Relaxed crystal structures

ZrRh (Pm-3m), relaxed in r2SCAN:
{"group": "Pm-3m", "cell": {"a": 3.281}, "sites": [["Zr", "1a", 0, 0, 0], ["Rh", "1b", 0.5, 0.5, 0.5]]}

ZrPd (Pm-3m), relaxed in r2SCAN:
{"group": "Pm-3m", "cell": {"a": 3.339}, "sites": [["Zr", "1a", 0, 0, 0], ["Pd", "1b", 0.5, 0.5, 0.5]]}

ScZr (Pm-3m), relaxed in r2SCAN:
{"group": "Pm-3m", "cell": {"a": 3.616}, "sites": [["Zr", "1a", 0, 0, 0], ["Sc", "1b", 0.5, 0.5, 0.5]]}

CuAl (Pm-3m), relaxed in PBEsol:
{"group": "Pm-3m", "cell": {"a": 2.955}, "sites": [["Al", "1a", 0, 0, 0], ["Cu", "1b", 0.5, 0.5, 0.5]]}
